Relaxed surfaces of V2O5 (C2/c)

Miller indices refer to the conventional cell with roughly a = 11.9 Å, b = 4.7 Å, c = 5.3 Å, beta = 104.4°. A slab's termination, or an adsorbate's site, needn't be the most stable one. Unless it was free, the lattice is the bulk crystal's, which may come from another functional.

A (111) slab (60 O and 24 V atoms), relaxed in r2SCAN+rVV10:
84
Lattice="9.1516 0 0 1.0065 9.7487 0 0 0 23.4411" pbc="T T F"
O 5.491 1.681 7.075
O 7.33 3.763 7.086
O 2.743 8.132 7.225
O 8.936 0.248 7.432
O 4.861 5.144 7.411
O 0.862 5.815 7.686
O 2.605 1.128 7.84
O 7.489 6.333 7.848
O 5.47 8.315 7.944
O 0.507 3.153 8.01
V 8.396 4.78 8.017
V 6.301 2.603 8.06
V 3.926 9.203 8.091
V 1.887 7.029 8.298
O 2.879 3.778 8.56
O 7.891 8.816 8.617
V 8.488 0.206 8.934
V 1.813 2.573 8.86
V 4.476 4.961 8.927
V 6.822 7.613 8.886
O 7.352 1.601 8.995
O 3.141 6.28 9.118
O 5.194 3.285 9.292
O 1.014 8.089 9.35
O 7.96 4.476 9.539
O 3.632 9.04 9.664
O 0.755 0.953 9.793
O 5.806 5.869 9.769
O 3.072 1.902 10.447
O 8.09 6.892 10.434
O 1.016 3.426 10.521
O 6.042 8.334 10.51
O 3.628 4.518 11.01
O 8.711 9.431 11.003
V 1.805 0.381 11.327
O 5.562 1.395 11.329
V 4.353 2.676 11.319
V 6.89 5.273 11.288
O 1.468 6.277 11.28
V 9.436 7.564 11.296
O 5.981 3.956 11.599
O 3.969 7.027 11.733
O 1.87 8.842 11.668
O 8.003 2.164 11.801
V 7.094 0.847 12.113
V 0.48 3.444 12.082
O 8.422 4.725 12.072
V 3.028 5.739 12.074
V 5.555 8.304 12.105
O 4.371 9.591 12.121
O 1.204 1.602 12.391
O 6.279 6.438 12.398
O 3.817 2.695 12.879
O 8.949 7.535 12.89
O 1.761 4.218 12.954
O 6.901 8.977 12.967
O 8.178 0.252 13.632
O 4.077 5.167 13.608
O 2.207 6.829 13.736
O 6.024 1.644 13.862
O 8.79 2.835 14.109
O 4.825 7.78 14.051
O 2.698 9.589 14.283
O 6.632 4.519 14.405
V 0.357 1.159 14.474
V 3.019 3.548 14.541
V 5.496 5.914 14.466
V 8.168 8.256 14.515
O 1.954 2.342 14.841
O 7.1 7.053 14.783
V 3.952 8.84 15.103
V 7.683 3.517 15.341
V 1.913 6.666 15.31
V 5.588 1.34 15.384
O 4.326 2.967 15.391
O 9.521 7.554 15.457
O 2.228 4.992 15.561
O 7.502 9.536 15.553
O 3.971 0.305 15.715
O 9.123 0.976 15.99
O 5.048 5.872 15.969
O 3.096 7.737 16.176
O 6.654 2.357 16.315
O 8.493 4.439 16.326

A (111) slab with H added as an adsorbate (1 H, 60 O and 24 V atoms, net moment 1 μB), relaxed in r2SCAN+rVV10 with the first 52 atoms held:
85
Lattice="9.1516 0 0 1.0065 9.7487 0 0 0 23.4411" pbc="T T F"
O 5.491 1.681 5.825
O 7.33 3.763 5.836
O 2.743 8.132 5.975
O 8.936 0.248 6.182
O 4.861 5.144 6.161
O 0.862 5.815 6.436
O 2.605 1.128 6.59
O 7.489 6.333 6.598
O 5.47 8.315 6.694
V 6.301 2.603 6.81
O 0.507 3.153 6.76
V 8.396 4.78 6.767
V 3.926 9.203 6.841
V 1.887 7.029 7.048
O 2.879 3.778 7.31
O 7.891 8.816 7.367
V 1.813 2.573 7.61
V 6.822 7.613 7.636
V 8.488 0.206 7.684
O 7.352 1.601 7.745
V 4.476 4.961 7.677
O 3.141 6.28 7.868
O 5.194 3.285 8.042
O 1.014 8.089 8.1
O 7.96 4.476 8.289
O 3.632 9.04 8.414
O 0.755 0.953 8.543
O 5.806 5.869 8.519
O 3.072 1.902 9.197
O 8.09 6.892 9.184
O 1.016 3.426 9.271
O 6.042 8.334 9.26
O 3.628 4.518 9.76
O 8.711 9.431 9.753
V 6.89 5.273 10.038
O 1.468 6.277 10.03
V 9.436 7.564 10.046
V 1.805 0.381 10.077
O 5.562 1.395 10.079
V 4.353 2.676 10.069
O 5.981 3.956 10.349
O 1.87 8.842 10.418
O 3.969 7.027 10.483
O 8.003 2.164 10.551
V 0.48 3.444 10.832
O 8.422 4.725 10.822
V 3.028 5.739 10.824
V 7.094 0.847 10.863
V 5.555 8.304 10.855
O 4.371 9.591 10.871
O 1.204 1.602 11.141
O 6.279 6.438 11.148
O 3.816 2.693 11.622
O 8.956 7.506 11.634
O 1.783 4.209 11.729
O 6.887 8.989 11.748
O 8.188 0.255 12.387
O 4.091 5.163 12.351
O 2.209 6.835 12.488
O 6.017 1.647 12.612
O 4.814 7.764 12.797
O 8.813 2.832 12.85
O 2.717 9.616 13.022
V 0.357 1.143 13.206
O 6.654 4.531 13.171
V 5.489 5.91 13.236
V 8.131 8.227 13.196
V 2.943 3.612 13.286
O 1.947 2.365 13.603
O 7.063 7.059 13.585
V 3.974 8.853 13.838
V 5.478 1.536 14.122
O 4.33 2.966 14.144
V 7.724 3.543 14.092
V 1.913 6.7 14.068
O 2.229 4.952 14.299
O 9.57 7.489 14.262
O 4.051 0.297 14.423
O 7.594 9.604 14.506
O 9.127 0.956 14.738
O 5.008 5.838 14.727
O 3.125 7.795 14.926
H 7.37 0.129 15.014
O 6.689 2.397 15.061
O 8.542 4.456 15.079

A (111) slab with H added as an adsorbate (1 H, 60 O and 24 V atoms, net moment 1 μB), relaxed in r2SCAN+rVV10 with the first 52 atoms held:
85
Lattice="9.1516 0 0 1.0065 9.7487 0 0 0 23.4411" pbc="T T F"
O 5.491 1.681 5.825
O 7.33 3.763 5.836
O 2.743 8.132 5.975
O 8.936 0.248 6.182
O 4.861 5.144 6.161
O 0.862 5.815 6.436
O 2.605 1.128 6.59
O 7.489 6.333 6.598
O 5.47 8.315 6.694
V 6.301 2.603 6.81
O 0.507 3.153 6.76
V 8.396 4.78 6.767
V 3.926 9.203 6.841
V 1.887 7.029 7.048
O 2.879 3.778 7.31
O 7.891 8.816 7.367
V 1.813 2.573 7.61
V 6.822 7.613 7.636
V 8.488 0.206 7.684
O 7.352 1.601 7.745
V 4.476 4.961 7.677
O 3.141 6.28 7.868
O 5.194 3.285 8.042
O 1.014 8.089 8.1
O 7.96 4.476 8.289
O 3.632 9.04 8.414
O 0.755 0.953 8.543
O 5.806 5.869 8.519
O 3.072 1.902 9.197
O 8.09 6.892 9.184
O 1.016 3.426 9.271
O 6.042 8.334 9.26
O 3.628 4.518 9.76
O 8.711 9.431 9.753
V 6.89 5.273 10.038
O 1.468 6.277 10.03
V 9.436 7.564 10.046
V 1.805 0.381 10.077
O 5.562 1.395 10.079
V 4.353 2.676 10.069
O 5.981 3.956 10.349
O 1.87 8.842 10.418
O 3.969 7.027 10.483
O 8.003 2.164 10.551
V 0.48 3.444 10.832
O 8.422 4.725 10.822
V 3.028 5.739 10.824
V 7.094 0.847 10.863
V 5.555 8.304 10.855
O 4.371 9.591 10.871
O 1.204 1.602 11.141
O 6.279 6.438 11.148
O 3.839 2.706 11.635
O 8.963 7.489 11.637
O 1.79 4.225 11.732
O 6.899 8.969 11.722
O 8.192 0.218 12.375
O 4.1 5.178 12.353
O 2.214 6.838 12.496
O 6.052 1.619 12.617
O 8.836 2.824 12.838
O 4.839 7.776 12.81
O 2.716 9.596 13.018
O 6.638 4.523 13.128
V 0.353 1.123 13.196
V 5.513 5.919 13.212
V 8.169 8.224 13.195
V 2.889 3.641 13.258
O 1.983 2.349 13.573
O 7.098 7.048 13.571
V 3.978 8.862 13.848
V 7.713 3.528 14.068
V 1.92 6.712 14.077
V 5.671 1.266 14.159
O 4.303 3.062 14.3
O 2.207 4.939 14.29
O 9.58 7.499 14.263
O 3.991 0.339 14.444
O 7.551 9.585 14.378
O 9.153 0.965 14.723
H 4.789 3.796 14.713
O 5.044 5.797 14.719
O 3.132 7.778 14.933
O 8.521 4.469 15.039
O 6.685 2.441 15.054

A (111) slab (60 O and 24 V atoms), relaxed in HSE06+D4 with the first 52 atoms held:
84
Lattice="9.1516 0 0 1.0065 9.7487 0 0 0 23.4411" pbc="T T F"
O 5.491 1.681 5.825
O 7.33 3.763 5.836
O 2.743 8.132 5.975
O 8.936 0.248 6.182
O 4.861 5.144 6.161
O 0.862 5.815 6.436
O 2.605 1.128 6.59
O 7.489 6.333 6.598
O 5.47 8.315 6.694
V 6.301 2.603 6.81
O 0.507 3.153 6.76
V 8.396 4.78 6.767
V 3.926 9.203 6.841
V 1.887 7.029 7.048
O 2.879 3.778 7.31
O 7.891 8.816 7.367
V 1.813 2.573 7.61
V 6.822 7.613 7.636
V 8.488 0.206 7.684
O 7.352 1.601 7.745
V 4.476 4.961 7.677
O 3.141 6.28 7.868
O 5.194 3.285 8.042
O 1.014 8.089 8.1
O 7.96 4.476 8.289
O 3.632 9.04 8.414
O 0.755 0.953 8.543
O 5.806 5.869 8.519
O 3.072 1.902 9.197
O 8.09 6.892 9.184
O 1.016 3.426 9.271
O 6.042 8.334 9.26
O 3.628 4.518 9.76
O 8.711 9.431 9.753
V 6.89 5.273 10.038
O 1.468 6.277 10.03
V 9.436 7.564 10.046
V 1.805 0.381 10.077
O 5.562 1.395 10.079
V 4.353 2.676 10.069
O 5.981 3.956 10.349
O 1.87 8.842 10.418
O 3.969 7.027 10.483
O 8.003 2.164 10.551
V 0.48 3.444 10.832
O 8.422 4.725 10.822
V 3.028 5.739 10.824
V 7.094 0.847 10.863
V 5.555 8.304 10.855
O 4.371 9.591 10.871
O 1.204 1.602 11.141
O 6.279 6.438 11.148
O 3.821 2.703 11.603
O 8.951 7.542 11.618
O 1.736 4.214 11.683
O 6.889 8.96 11.696
O 8.169 0.257 12.377
O 4.059 5.168 12.355
O 2.202 6.816 12.484
O 5.972 1.587 12.628
O 4.823 7.782 12.794
O 8.755 2.817 12.903
O 2.716 9.598 13.033
V 0.341 1.157 13.211
O 6.61 4.532 13.157
V 5.475 5.911 13.187
V 8.179 8.22 13.244
V 3.012 3.536 13.284
O 7.115 7.055 13.503
O 1.944 2.355 13.568
V 3.945 8.837 13.831
V 1.911 6.657 14.037
V 5.599 1.25 14.133
O 4.281 2.986 14.128
V 7.628 3.512 14.093
O 9.507 7.536 14.172
O 2.204 5.012 14.3
O 7.51 9.503 14.297
O 3.968 0.278 14.458
O 9.152 0.928 14.707
O 5.057 5.896 14.676
O 3.086 7.737 14.885
O 6.617 2.324 15.032
O 8.417 4.393 15.101

A (111) slab with H added as an adsorbate (1 H, 60 O and 24 V atoms, net moment 1 μB), relaxed in HSE06+D4 with the first 52 atoms held:
85
Lattice="9.1516 0 0 1.0065 9.7487 0 0 0 23.4411" pbc="T T F"
O 5.491 1.681 5.825
O 7.33 3.763 5.836
O 2.743 8.132 5.975
O 8.936 0.248 6.182
O 4.861 5.144 6.161
O 0.862 5.815 6.436
O 2.605 1.128 6.59
O 7.489 6.333 6.598
O 5.47 8.315 6.694
V 6.301 2.603 6.81
O 0.507 3.153 6.76
V 8.396 4.78 6.767
V 3.926 9.203 6.841
V 1.887 7.029 7.048
O 2.879 3.778 7.31
O 7.891 8.816 7.367
V 1.813 2.573 7.61
V 6.822 7.613 7.636
V 8.488 0.206 7.684
O 7.352 1.601 7.745
V 4.476 4.961 7.677
O 3.141 6.28 7.868
O 5.194 3.285 8.042
O 1.014 8.089 8.1
O 7.96 4.476 8.289
O 3.632 9.04 8.414
O 0.755 0.953 8.543
O 5.806 5.869 8.519
O 3.072 1.902 9.197
O 8.09 6.892 9.184
O 1.016 3.426 9.271
O 6.042 8.334 9.26
O 3.628 4.518 9.76
O 8.711 9.431 9.753
V 6.89 5.273 10.038
O 1.468 6.277 10.03
V 9.436 7.564 10.046
V 1.805 0.381 10.077
O 5.562 1.395 10.079
V 4.353 2.676 10.069
O 5.981 3.956 10.349
O 1.87 8.842 10.418
O 3.969 7.027 10.483
O 8.003 2.164 10.551
V 0.48 3.444 10.832
O 8.422 4.725 10.822
V 3.028 5.739 10.824
V 7.094 0.847 10.863
V 5.555 8.304 10.855
O 4.371 9.591 10.871
O 1.204 1.602 11.141
O 6.279 6.438 11.148
O 3.82 2.701 11.592
O 8.963 7.516 11.602
O 1.765 4.195 11.714
O 6.87 8.981 11.726
O 4.073 5.172 12.345
O 8.163 0.261 12.386
O 2.191 6.825 12.491
O 5.965 1.616 12.627
O 4.805 7.771 12.789
O 8.779 2.816 12.879
O 2.71 9.629 13.025
V 0.325 1.137 13.196
O 6.63 4.54 13.182
V 5.469 5.916 13.217
V 8.104 8.22 13.188
V 2.919 3.605 13.291
O 1.928 2.384 13.585
O 7.06 7.055 13.568
V 3.951 8.852 13.816
V 5.44 1.515 14.113
O 4.291 2.953 14.122
V 7.678 3.541 14.087
V 1.899 6.687 14.051
O 2.215 4.943 14.282
O 9.571 7.437 14.261
O 4.016 0.28 14.413
O 7.551 9.593 14.498
O 9.129 0.926 14.706
O 5.001 5.855 14.69
O 3.107 7.798 14.888
O 6.639 2.381 15.028
H 7.291 0.087 15.06
O 8.48 4.411 15.094
